Relaxed surfaces of TaW3N6 (P63/mcm)

Miller indices refer to the conventional cell with roughly a = 5.0 Å, c = 10.2 Å. A slab's termination, or an adsorbate's site, needn't be the most stable one. Unless it was free, the lattice is the bulk crystal's, which may come from another functional.

A (10-13) slab with N2W beyond the crystal's formula (N50Ta8W25), relaxed in r2SCAN:
83
Lattice="5.0108 0 0 2.5054 16.5836 0 0 0 25.8791" pbc="T T F"
N 0.769 3.155 7.461
N 4.403 11.383 7.577
N 5.783 6.447 7.719
N 4.356 14.59 7.726
W 1.678 4.904 7.867
N 3.31 1.576 8.314
W 3.625 12.953 8.259
N 3.422 5.304 8.449
W 4.172 3.462 8.549
Ta 4.897 16.284 8.47
N 1.714 9.556 8.813
N 6.846 13.001 8.779
W 5.874 11.239 8.879
N 0.828 0.512 9.242
W 1.654 2.471 9.318
N 0.805 4.455 9.546
Ta 4.958 6.428 9.553
N 4.158 8.302 9.677
W 3.384 10.202 9.824
N 4.216 12.25 9.953
N 5.795 15.971 10.144
W 4.191 1.295 10.255
N 3.321 3.16 10.371
N 1.564 7.178 10.593
W 5.845 9.123 10.663
N 1.711 11.044 10.802
Ta 2.473 12.906 11.048
N 3.279 14.849 11.088
W 1.619 0.179 11.188
N 0.875 2.102 11.217
N 4.133 6.081 11.461
W 3.251 7.961 11.577
N 4.164 9.862 11.685
N 5.857 13.744 11.941
W 6.635 15.681 12.031
N 3.286 1.015 12.098
Ta 2.468 2.978 12.308
N 1.642 4.858 12.43
W 5.816 6.786 12.513
N 1.581 8.741 12.584
N 3.294 12.637 12.819
W 4.186 14.544 12.94
N 3.294 16.45 13.06
N 4.086 3.763 13.295
W 3.31 5.717 13.367
N 4.148 7.645 13.449
Ta 4.973 9.525 13.571
N 5.791 11.488 13.781
W 6.635 13.406 13.848
N 5.857 15.344 13.938
N 1.658 2.641 14.194
W 0.745 4.542 14.302
N 1.628 6.423 14.418
N 3.38 10.401 14.662
W 4.124 12.324 14.691
N 3.279 14.238 14.791
Ta 2.473 16.181 14.831
N 4.216 1.459 15.077
W 3.34 3.381 15.216
N 4.07 5.326 15.286
N 5.826 9.344 15.508
W 6.696 11.208 15.624
N 5.795 13.116 15.735
N 1.711 0.254 15.927
W 0.879 2.301 16.056
N 1.652 4.202 16.202
Ta 2.452 6.075 16.326
N 3.311 8.048 16.333
W 4.159 10.033 16.561
N 3.333 11.992 16.637
W 3.368 1.264 17
N 4.22 2.948 17.066
N 6.846 16.086 17.1
W 1.667 9.042 17.33
N 5.927 7.2 17.43
Ta 4.897 12.803 17.409
N 5.815 10.928 17.565
W 3.625 16.134 17.62
W 4.183 7.6 18.012
N 3.278 6.057 18.16
N 4.356 14.497 18.153
N 1.898 1.121 18.302
N 3.275 9.348 18.419

A (10-13) slab with N6TaW2 beyond the crystal's formula (N48Ta8W23), relaxed in r2SCAN:
79
Lattice="5.0108 0 0 2.5054 16.5836 0 0 0 25.8791" pbc="T T F"
N 4.504 11.508 7.42
N 0.718 2.955 7.635
N 4.327 14.63 7.718
N 3.881 5.416 8.207
W 3.654 12.989 8.203
N 3.214 1.636 8.335
W 4.224 3.627 8.465
Ta 4.864 16.361 8.474
N 1.77 9.626 8.736
N 6.863 12.895 8.671
W 5.819 11.24 8.811
N 0.781 0.523 9.26
W 1.559 2.506 9.343
N 0.671 4.321 9.718
Ta 4.987 6.097 9.7
N 4.191 8.288 9.699
W 3.388 10.133 9.852
N 4.2 12.214 9.893
N 5.772 15.999 10.133
W 4.153 1.339 10.256
N 3.24 3.223 10.337
N 1.585 7.149 10.565
W 5.84 9.094 10.649
N 1.693 11.04 10.771
Ta 2.462 12.883 11.055
N 3.258 14.849 11.086
W 1.597 0.191 11.197
N 0.831 2.105 11.265
N 4.141 6.059 11.483
W 3.267 7.952 11.557
N 4.179 9.841 11.682
N 5.848 13.742 11.936
W 6.61 15.694 12.025
N 3.268 1.03 12.104
Ta 2.47 2.992 12.236
N 1.651 4.869 12.452
W 5.83 6.799 12.499
N 1.581 8.74 12.556
N 3.274 12.633 12.81
W 4.17 14.544 12.94
N 3.274 16.454 13.069
N 4.087 3.763 13.323
W 3.325 5.704 13.38
N 4.156 7.634 13.427
Ta 4.976 9.511 13.643
N 5.773 11.473 13.776
W 6.61 13.393 13.854
N 5.848 15.345 13.943
N 1.673 2.662 14.197
W 0.762 4.552 14.322
N 1.636 6.444 14.396
N 3.336 10.399 14.614
W 4.103 12.313 14.682
N 3.258 14.238 14.793
Ta 2.462 16.204 14.824
N 4.199 1.464 15.108
W 3.334 3.409 15.23
N 4.09 5.354 15.315
N 5.745 9.281 15.542
W 6.659 11.164 15.624
N 5.772 13.088 15.746
N 1.694 0.29 15.986
W 0.883 2.371 16.027
N 1.686 4.215 16.18
Ta 2.482 6.407 16.179
N 3.177 8.182 16.162
W 4.064 9.997 16.536
N 3.287 11.98 16.619
W 3.314 1.263 17.068
N 4.275 2.878 17.143
N 6.863 16.192 17.208
W 1.719 8.876 17.414
Ta 4.864 12.726 17.405
N 5.719 10.868 17.545
N 1.376 7.088 17.673
W 3.654 16.098 17.676
N 3.224 9.548 18.244
N 4.327 14.457 18.161
N 1.999 0.996 18.459

A (10-13) slab with N4TaW2 beyond the crystal's formula (N46Ta8W23), relaxed in r2SCAN:
77
Lattice="5.0108 0 0 2.5054 16.5836 0 0 0 24.9221" pbc="T T F"
N 3.057 4.865 7.034
N 3.174 8.066 7.278
W 3.861 6.396 7.776
N 6.364 15.446 7.848
N 1.826 11.713 7.861
Ta 2.673 9.791 8.008
W 5.997 13.714 8.229
N 0.768 2.944 8.271
N 5.656 6.405 8.291
W 1.622 4.637 8.361
N 4.243 10.571 8.811
N 4.229 14.315 8.846
W 3.444 12.53 9.011
N 3.295 1.631 9.154
Ta 5.102 16.241 9.204
W 4.106 3.574 9.289
N 3.29 5.643 9.453
N 1.764 9.439 9.666
W 5.884 11.352 9.803
N 6.751 13.294 9.973
N 0.898 0.526 10.064
W 1.639 2.49 10.125
N 0.765 4.425 10.275
Ta 5.07 6.318 10.539
N 4.27 8.273 10.608
W 3.432 10.191 10.744
N 4.195 12.117 10.857
W 4.228 1.345 11.042
N 5.834 16.014 10.984
N 3.321 3.242 11.135
N 1.68 7.163 11.453
W 5.924 9.108 11.559
N 1.749 11.023 11.665
Ta 2.557 12.954 11.874
W 1.653 0.204 12.01
N 0.903 2.141 12.036
N 3.337 14.86 12.003
N 4.254 6.053 12.317
W 3.36 7.955 12.461
N 4.254 9.858 12.605
N 3.337 1.05 12.919
N 5.913 13.769 12.886
W 6.664 15.706 12.912
Ta 2.557 2.956 13.048
N 1.749 4.887 13.258
W 5.924 6.802 13.363
N 1.68 8.747 13.469
N 3.321 12.668 13.787
W 4.228 14.565 13.881
N 3.328 16.48 13.938
N 4.195 3.793 14.065
W 3.432 5.719 14.178
N 4.27 7.637 14.315
Ta 5.07 9.592 14.383
N 5.776 11.485 14.647
W 6.65 13.42 14.797
N 1.741 2.616 14.949
N 5.909 15.384 14.858
W 0.873 4.558 15.119
N 1.764 6.471 15.256
N 3.29 10.267 15.469
W 4.106 12.336 15.634
Ta 2.597 16.253 15.718
N 3.295 14.279 15.769
W 3.444 3.38 15.911
N 4.229 1.595 16.076
N 4.243 5.339 16.112
N 5.656 9.505 16.631
W 6.633 11.273 16.561
W 0.986 2.196 16.694
N 5.779 12.966 16.651
Ta 2.673 6.119 16.914
N 1.353 0.464 17.074
N 1.826 4.197 17.061
W 3.861 9.514 17.146
N 3.174 7.844 17.644
N 3.057 11.045 17.888

A (10-13) slab with N6W3 beyond the crystal's formula (N48Ta7W24), relaxed in r2SCAN:
79
Lattice="5.0108 0 0 2.5054 16.5836 0 0 0 25.3091" pbc="T T F"
N 4.105 15.494 7.161
N 1.255 2.39 7.409
W 0.913 0.636 7.786
N 3.33 6.645 7.868
N 4.12 0.673 8.002
N 3.305 9.916 8.139
N 6.658 13.982 8.218
W 5.707 15.576 8.241
W 4.23 8.388 8.27
Ta 5.174 3.344 8.738
N 0.898 5.142 8.716
N 5.967 8.793 8.852
W 1.735 6.976 8.97
N 4.13 12.882 9.249
W 3.293 14.616 9.231
N 1.655 0.031 9.436
N 3.436 3.989 9.581
W 4.218 5.951 9.721
N 3.364 7.918 9.962
Ta 2.467 9.879 9.966
N 6.61 11.67 10.129
W 5.792 13.548 10.173
N 6.574 15.48 10.176
N 0.877 2.868 10.475
W 1.784 4.761 10.641
N 5.899 6.638 10.787
N 4.057 10.591 11.032
W 3.29 12.531 11.088
N 4.156 14.454 11.131
N 3.382 1.664 11.437
Ta 5.094 16.299 11.393
W 4.202 3.589 11.54
N 3.441 5.528 11.608
N 1.625 9.494 11.882
W 5.723 11.364 12.019
N 6.61 13.277 12.096
N 0.951 0.577 12.314
W 1.724 2.515 12.384
N 0.858 4.441 12.476
Ta 5.011 6.364 12.655
N 4.153 8.287 12.833
W 3.287 10.213 12.925
N 4.06 12.151 12.995
N 5.917 16.035 13.214
W 4.298 1.364 13.29
N 3.386 3.234 13.427
N 1.57 7.2 13.701
W 5.82 9.139 13.769
N 6.639 11.064 13.872
Ta 2.422 13.013 13.916
W 1.721 0.197 14.222
N 3.36 14.857 14.178
N 0.954 2.137 14.278
N 4.123 6.09 14.522
W 3.227 7.967 14.668
N 4.134 9.86 14.834
N 5.952 13.832 15.133
W 6.735 15.763 15.136
N 3.412 1.058 15.18
Ta 2.543 2.849 15.344
N 1.647 4.81 15.347
W 5.803 6.777 15.588
N 1.575 8.739 15.728
N 3.356 12.697 15.873
W 4.223 14.696 16.078
N 3.386 16.43 16.06
W 3.276 5.752 16.339
N 4.055 3.935 16.457
N 4.112 7.586 16.593
Ta 4.848 9.384 16.571
W 0.781 4.34 17.039
W 6.82 13.736 17.068
N 5.869 15.33 17.092
N 1.706 2.812 17.17
N 5.901 12.055 17.308
N 1.681 6.083 17.441
W 4.097 12.092 17.524
N 3.756 10.338 17.9
N 3.411 13.817 18.148

A (10-13) slab with N2W beyond the crystal's formula (N50Ta8W25), relaxed in r2SCAN:
83
Lattice="5.0108 0 0 2.5054 16.5836 0 0 0 26.6532" pbc="T T F"
N 3.404 2.17 7.155
N 3.783 5.641 7.432
W 4.091 3.879 7.82
N 0.885 3.872 8.006
N 0.832 0.611 8.175
W 1.797 2.198 8.236
Ta 4.862 6.636 8.741
N 4.19 8.467 8.734
N 3.843 12.098 8.733
W 3.417 10.395 9.121
W 4.196 1.219 9.211
N 5.856 16.06 9.18
N 3.351 3.225 9.457
N 1.611 7.232 9.602
N 1.66 10.953 9.704
W 5.868 9.176 9.879
W 1.679 0.119 10.117
Ta 2.573 12.908 10.092
N 3.329 14.789 10.055
N 0.93 2.067 10.175
N 4.17 6.084 10.474
W 3.266 7.983 10.659
N 4.18 9.908 10.861
N 5.897 13.708 10.954
W 6.678 15.669 11.015
N 3.321 1.017 11.1
Ta 2.432 2.888 11.377
N 1.66 4.847 11.459
W 5.85 6.771 11.555
N 1.59 8.704 11.688
N 3.318 12.61 11.854
W 4.234 14.515 11.939
N 3.344 16.413 12.021
N 4.081 3.756 12.345
W 3.329 5.699 12.399
N 4.177 7.615 12.497
Ta 5.005 9.528 12.795
N 5.827 11.448 12.855
W 6.658 13.372 12.89
N 5.891 15.315 12.918
N 1.652 2.647 13.22
W 0.75 4.548 13.327
N 1.652 6.45 13.433
N 3.386 10.366 13.735
W 4.152 12.308 13.764
N 3.322 14.232 13.798
Ta 2.5 16.153 13.858
N 4.177 1.482 14.157
W 3.329 3.398 14.254
N 4.081 5.341 14.308
N 5.849 9.268 14.632
W 1.729 11.165 14.714
N 5.823 13.071 14.799
N 1.59 0.393 14.965
W 0.839 2.326 15.099
N 1.66 4.25 15.194
Ta 2.432 6.209 15.276
N 3.321 8.08 15.554
W 4.173 10.012 15.638
N 3.392 11.973 15.699
N 6.685 15.773 15.792
W 3.266 1.114 15.994
N 4.17 3.013 16.18
N 5.941 7.03 16.478
W 1.679 8.978 16.536
N 5.834 10.892 16.598
Ta 5.078 12.773 16.562
W 3.363 16.504 16.774
N 4.165 14.728 16.95
N 1.611 1.865 17.051
N 3.351 5.872 17.196
W 4.196 7.878 17.442
N 3.351 9.62 17.473
W 5.922 15.285 17.532
N 4.19 0.63 17.919
Ta 4.862 2.461 17.913
N 6.349 13.583 17.92
W 1.797 6.899 18.417
N 5.843 8.486 18.478
N 0.885 5.225 18.647
W 4.091 5.218 18.833
N 3.783 3.456 19.222
N 3.404 6.927 19.498

A (10-13) slab with N4W beyond the crystal's formula (N52Ta8W25), relaxed in r2SCAN:
85
Lattice="5.0108 0 0 2.5054 16.5836 0 0 0 26.6532" pbc="T T F"
N 3.404 2.087 7.19
N 3.732 5.568 7.419
W 4.092 3.824 7.795
N 0.886 3.854 7.996
N 1.693 9.605 8.029
N 0.838 0.59 8.222
W 1.797 2.178 8.257
N 3.676 12.13 8.649
Ta 4.831 6.552 8.73
N 4.153 8.348 8.737
W 3.204 10.411 9
W 4.206 1.216 9.24
N 5.866 16.064 9.246
N 3.356 3.221 9.455
N 1.565 7.159 9.61
W 5.903 9.16 9.625
N 1.826 11 10.12
Ta 2.582 12.915 10.114
N 3.356 14.834 10.123
W 1.69 0.133 10.179
N 0.931 2.08 10.197
N 4.143 6.079 10.481
W 3.21 7.972 10.638
N 4.218 9.828 10.713
N 5.924 13.748 10.998
N 3.34 1.036 11.147
W 6.704 15.699 11.076
Ta 2.447 2.878 11.378
N 1.659 4.845 11.467
W 5.847 6.748 11.555
N 1.583 8.686 11.606
N 3.372 12.659 11.873
W 4.269 14.549 11.991
N 3.36 16.428 12.101
N 4.087 3.755 12.343
W 3.328 5.701 12.4
N 4.176 7.631 12.447
Ta 5.03 9.548 12.672
N 5.857 11.459 12.821
W 6.688 13.374 12.913
N 5.924 15.318 12.982
N 1.652 2.649 13.225
W 0.745 4.548 13.327
N 1.652 6.448 13.429
N 3.419 10.362 13.671
W 4.183 12.306 13.74
N 3.351 14.222 13.832
Ta 2.525 16.132 13.981
N 4.176 1.466 14.206
W 3.328 3.396 14.253
N 4.087 5.342 14.31
N 5.865 9.253 14.552
W 1.763 11.132 14.662
N 5.877 13.022 14.78
N 1.583 0.411 15.048
W 0.837 2.349 15.098
N 1.659 4.252 15.186
Ta 2.447 6.219 15.275
N 3.34 8.061 15.506
W 4.199 9.982 15.577
N 3.419 11.932 15.655
N 6.723 15.853 15.94
W 3.21 1.125 16.015
N 4.143 3.018 16.173
N 5.942 7.017 16.457
W 1.69 8.964 16.475
N 5.862 10.846 16.531
Ta 5.087 12.765 16.539
N 4.331 14.68 16.533
N 1.565 1.938 17.044
W 3.397 16.52 17.028
N 3.356 5.876 17.198
W 4.206 7.881 17.413
N 3.36 9.616 17.407
W 5.709 15.27 17.653
N 4.153 0.749 17.916
Ta 4.831 2.545 17.923
N 6.181 13.551 18.004
W 1.797 6.919 18.396
N 5.849 8.507 18.431
N 4.198 16.076 18.624
N 0.886 5.243 18.658
W 4.092 5.273 18.858
N 3.732 3.529 19.235
N 3.404 7.01 19.463

A (10-13) slab with N4W beyond the crystal's formula (N52Ta8W25), relaxed in r2SCAN:
85
Lattice="5.0108 0 0 2.5054 16.5836 0 0 0 26.6532" pbc="T T F"
N 3.057 1.9 7.546
N 1.741 9.747 7.821
N 0.83 4.529 8.08
N 6.726 13.028 8.107
W 5.83 11.472 8.242
N 0.769 0.927 8.301
W 1.707 2.897 8.506
N 4.216 8.115 8.695
Ta 5.161 6.187 8.839
N 4.084 11.864 8.83
W 3.345 10.015 8.918
W 4.103 1.404 9.029
N 5.755 16.2 9.218
N 3.205 3.35 9.536
N 1.669 7.07 9.612
W 5.852 9.03 9.687
N 1.694 11.023 9.919
Ta 2.531 13.013 9.921
W 1.598 0.22 10.115
N 3.323 14.886 10.064
N 0.909 2.223 10.24
N 4.224 5.957 10.52
W 3.315 7.862 10.617
N 4.194 9.723 10.745
N 5.935 13.774 10.976
W 6.656 15.736 11.017
N 3.284 1.043 11.105
Ta 2.528 2.877 11.391
N 1.701 4.848 11.509
W 5.885 6.745 11.566
N 1.614 8.676 11.584
N 3.357 12.678 11.856
W 4.251 14.557 11.957
N 3.318 16.449 12.043
N 4.135 3.752 12.36
W 3.362 5.689 12.403
N 4.21 7.595 12.472
Ta 5.035 9.516 12.719
N 5.848 11.439 12.836
W 6.683 13.371 12.902
N 5.92 15.338 12.944
N 1.682 2.655 13.24
W 0.777 4.548 13.327
N 1.682 6.442 13.414
N 3.414 10.342 13.709
W 4.178 12.31 13.751
N 3.343 14.241 13.817
Ta 2.529 16.164 13.934
N 4.21 1.502 14.182
W 3.362 3.407 14.25
N 4.135 5.345 14.293
N 5.823 9.232 14.61
W 1.745 11.124 14.696
N 5.862 13.002 14.797
N 1.614 0.421 15.069
W 0.875 2.351 15.087
N 1.701 4.249 15.144
Ta 2.528 6.22 15.263
N 3.284 8.054 15.548
W 4.15 9.945 15.636
N 3.429 11.907 15.677
N 6.7 15.958 15.908
W 3.315 1.235 16.036
N 4.224 3.14 16.133
N 5.92 6.874 16.413
W 1.598 8.877 16.539
N 5.829 10.794 16.589
Ta 5.037 12.668 16.733
N 4.2 14.658 16.734
W 0.842 0.067 16.966
N 1.669 2.027 17.041
N 3.205 5.746 17.117
N 3.249 9.48 17.435
W 4.103 7.693 17.624
W 5.851 15.666 17.736
Ta 5.161 2.91 17.814
N 6.59 13.817 17.823
N 4.216 0.981 17.958
W 1.707 6.2 18.148
N 5.78 8.17 18.352
W 3.324 14.208 18.411
N 4.22 12.653 18.546
N 0.83 4.568 18.573
N 4.246 15.934 18.832
N 3.057 7.197 19.107

A (10-13) slab with N10W5 beyond the crystal's formula (N52Ta7W26), relaxed in r2SCAN:
85
Lattice="5.0108 0 0 2.5054 16.5836 0 0 0 27.2232" pbc="T T F"
N 4.136 0.16 7.341
N 4.221 3.366 7.738
W 3.312 1.854 7.882
N 4.167 15.304 8.284
N 1.529 2.103 8.437
W 0.713 0.307 8.456
N 3.322 6.665 8.8
N 3.309 9.912 9.084
W 4.229 8.38 9.208
N 6.619 14.093 9.274
W 5.837 15.834 9.288
N 4.122 1.324 9.541
Ta 5.074 3.27 9.617
N 0.915 5.111 9.695
N 5.969 8.768 9.801
W 1.733 6.94 9.909
N 4.154 12.946 10.22
W 3.266 14.711 10.219
N 1.674 0.002 10.362
N 3.455 4.006 10.592
W 4.228 5.939 10.68
N 3.366 7.91 10.903
Ta 2.464 9.869 10.907
N 6.637 11.688 11.069
W 5.817 13.575 11.144
N 6.598 15.529 11.213
N 0.885 2.872 11.463
W 1.785 4.752 11.602
N 5.898 6.632 11.742
N 4.064 10.596 11.966
W 3.326 12.553 12.015
N 4.167 14.461 12.134
Ta 5.009 16.321 12.283
N 3.36 1.683 12.443
W 4.207 3.587 12.519
N 3.442 5.533 12.569
N 1.629 9.496 12.813
W 5.734 11.365 12.95
N 6.657 13.231 13.047
N 0.927 0.602 13.297
W 1.699 2.542 13.354
N 0.857 4.445 13.447
Ta 5.011 6.364 13.612
N 4.154 8.283 13.776
W 3.312 10.186 13.87
N 4.084 12.126 13.927
N 5.87 16.081 14.176
W 4.288 1.363 14.273
N 3.382 3.232 14.41
N 1.569 7.195 14.654
W 5.814 9.141 14.704
N 6.661 11.045 14.78
Ta 2.507 12.99 14.94
N 3.349 14.851 15.089
W 1.685 0.175 15.208
N 0.947 2.132 15.257
N 4.123 6.096 15.481
W 3.226 7.976 15.621
N 4.126 9.856 15.76
N 5.929 13.783 16.01
W 6.71 15.737 16.079
N 3.384 1.04 16.154
Ta 2.547 2.859 16.316
N 1.644 4.818 16.321
W 5.794 6.789 16.543
N 1.556 8.722 16.631
N 3.336 12.726 16.861
W 4.25 14.601 17.004
N 3.362 16.365 17.003
W 3.278 5.788 17.315
N 4.053 3.96 17.423
N 4.096 7.617 17.529
Ta 4.948 9.458 17.606
N 5.9 11.404 17.683
W 6.69 13.478 17.936
N 5.908 15.219 17.949
W 0.782 4.348 18.016
N 1.701 2.816 18.14
N 1.689 6.063 18.423
N 3.482 10.625 18.786
W 4.298 12.421 18.767
N 3.35 14.007 18.939
W 1.699 10.874 19.341
N 5.8 9.362 19.485
N 5.885 12.568 19.882

A (10-13) slab with N8TaW2 beyond the crystal's formula (N50Ta8W23), relaxed in r2SCAN:
81
Lattice="5.0108 0 0 2.5054 16.5836 0 0 0 26.6532" pbc="T T F"
N 4.432 15.253 7.554
N 4.168 1.248 8.021
N 3.219 6.335 7.963
N 6.74 14.284 8.332
W 5.806 16.231 8.481
N 5.692 4.763 8.675
N 6.328 8.985 8.695
Ta 4.833 2.906 8.856
W 1.804 7.257 9
W 3.406 14.78 9.06
N 4.274 13.004 9.263
N 1.791 0.143 9.53
W 4.062 5.785 9.482
N 3.313 3.809 9.617
N 3.194 7.783 10.055
Ta 2.461 9.767 10.111
N 6.746 11.714 10.117
W 5.924 13.611 10.162
N 6.6 15.609 10.26
N 0.76 2.758 10.537
W 1.702 4.669 10.532
N 5.75 6.525 10.556
N 4.145 10.603 10.998
W 3.384 12.564 11.093
N 4.233 14.439 11.15
Ta 4.964 16.278 11.366
N 3.284 1.658 11.501
N 3.376 5.467 11.511
W 4.089 3.534 11.586
N 1.686 9.495 11.867
W 5.806 11.4 11.995
N 6.725 13.279 12.123
N 0.846 0.56 12.356
W 1.617 2.5 12.404
N 0.783 4.445 12.388
Ta 4.955 6.334 12.614
N 4.203 8.278 12.81
W 3.376 10.215 12.914
N 4.115 12.166 13.01
N 5.807 16.057 13.249
W 4.199 1.366 13.327
N 3.302 3.26 13.405
N 1.61 7.151 13.643
W 5.881 9.102 13.739
N 1.697 11.038 13.843
Ta 2.45 12.982 14.039
W 1.617 0.232 14.249
N 0.846 2.173 14.297
N 3.288 14.872 14.265
N 4.219 6.038 14.53
W 3.301 7.916 14.658
N 4.191 9.822 14.786
N 5.881 13.849 15.142
W 6.594 15.782 15.067
N 3.284 1.075 15.152
Ta 2.459 3.039 15.287
N 1.727 4.877 15.503
W 5.89 6.753 15.56
N 1.64 8.714 15.655
N 3.245 12.792 16.098
W 4.207 14.648 16.121
N 3.265 16.559 16.116
N 4.094 3.707 16.393
W 3.419 5.705 16.491
N 4.241 7.603 16.536
Ta 4.966 9.549 16.542
N 5.699 11.534 16.598
N 5.819 15.508 17.036
N 1.791 2.59 17.123
W 6.568 13.532 17.171
N 1.769 6.313 17.39
W 0.9 4.536 17.594
W 4.309 12.059 17.653
Ta 7.338 16.41 17.797
N 3.822 10.332 17.958
N 3.187 14.554 17.978
W 3.301 3.085 18.172
N 4.235 5.032 18.321
N 4.168 1.485 18.632
N 5.724 12.982 18.691
N 1.927 4.063 19.099
